NaMn3O6 (C2/m)

The starting structure is a guess, made by putting other elements into a structure that a learned potential had relaxed, and scaling its cell.

r2SCAN: meta-GGA DFT (our DFT code), gave the structure
PBEsol: plane-wave DFT (our DFT code), relaxed for itself
MACE-MPA-0: machine-learned potential, relaxed for itself

Computing times, on virtual CPUs of a shared AMD EPYC server
Method | k-points | One run
r2SCAN (our DFT code) | 6×6×4 | 98 s on 1 CPU
r2SCAN (VASP) | 6×6×4 | not given
PBEsol (our DFT code) | 6×6×4 | 64 s on 1 CPU
r2SCAN+rVV10 (our DFT code) | 6×6×4 | 50 s on 1 CPU
HSE06 (our DFT code) | 3×3×3 | 2 min on 1 CPU
MACE-MPA-0 | n/a | under 1 s on 1 CPU
PBEsol+DMFT (w2dynamics) | 8×8×6 | not given
One run is the wall time to compute the 10-atom cell from scratch, at fixed geometry with those k-points, plus any analysis of its bands, orbitals and charges, which differs between methods. DMFT's k-points and times are for primitive cells, which can have fewer atoms, and one run covers its bands and all the iterations of its loop.

r2SCAN often misses the gap of magnetic compounds like this one. The formation energy's elemental references include antiferromagnetic fcc Mn. Bulk NaMn3O6 was computed with parallel spins. At its relaxed geometry under PBEsol, the lower of two antiparallel starts ends about 20 meV per magnetic atom higher, and no other order was tried. A review of the runs doubts the band gap from r2SCAN (our DFT code) and r2SCAN+rVV10 (our DFT code), as the run may have ended in a false, metastable or unconverged electronic or spin state.

Property | r2SCAN | PBEsol | MACE-MPA-0
Formation energy (eV/atom) | −2.037 | −1.808 | n/a
Spin moment per atom (μB) | 0.80 | 0.80 | n/a
Volume per atom (Å³) | 11.72 | 11.70 | 13.05
Bulk modulus (GPa) | n/a | 68 | 75
Shear modulus (GPa) | n/a | 29 | 33
Debye temperature from elasticity (K) | n/a | 395 | 426
Highest TO phonon at Γ (cm⁻¹) | n/a | 640 | 556

It has no band gap in r2SCAN. Dynamical mean-field theory (PBEsol+DMFT in w2dynamics; U = 6.8 eV and J = 0.76 eV on Mn d; a static U of 8 eV on O p) describes the paramagnet at 600 K. Such results depend on U and J, and some true Mott insulators stay metals. The paramagnet is a metal whose carriers scatter strongly off the large moments of Mn, so no mass enhancement is given. It has unscreened d moments of up to 2.9 μB. These are doubtful, since the loop parted the Mn sites' d counts by 0.4 electrons, which may be an artefact of its fixed density.

At 0 K, PBEsol finds no imaginary vibration at the zone centre.

The crystal is monoclinic (C2/m). Its primitive cell in POSCAR format:
NaMn3O6
1.0
2.4502 -4.2384 0.0336
2.4502 4.2384 0.0336
-1.7048 0 5.6207
O Na Mn
6 1 3
Direct
0.2224 0.2224 0.6755
0.7776 0.7776 0.3245
0.8923 0.562 0.6764
0.1077 0.438 0.3236
0.438 0.1077 0.3236
0.562 0.8923 0.6764
0 0 0
0.5 0.5 0.5
0.8321 0.1679 0.5
0.1679 0.8321 0.5

Na has 6 O at 2.44 Å; Mn has 6 O at 1.91 to 1.92 Å.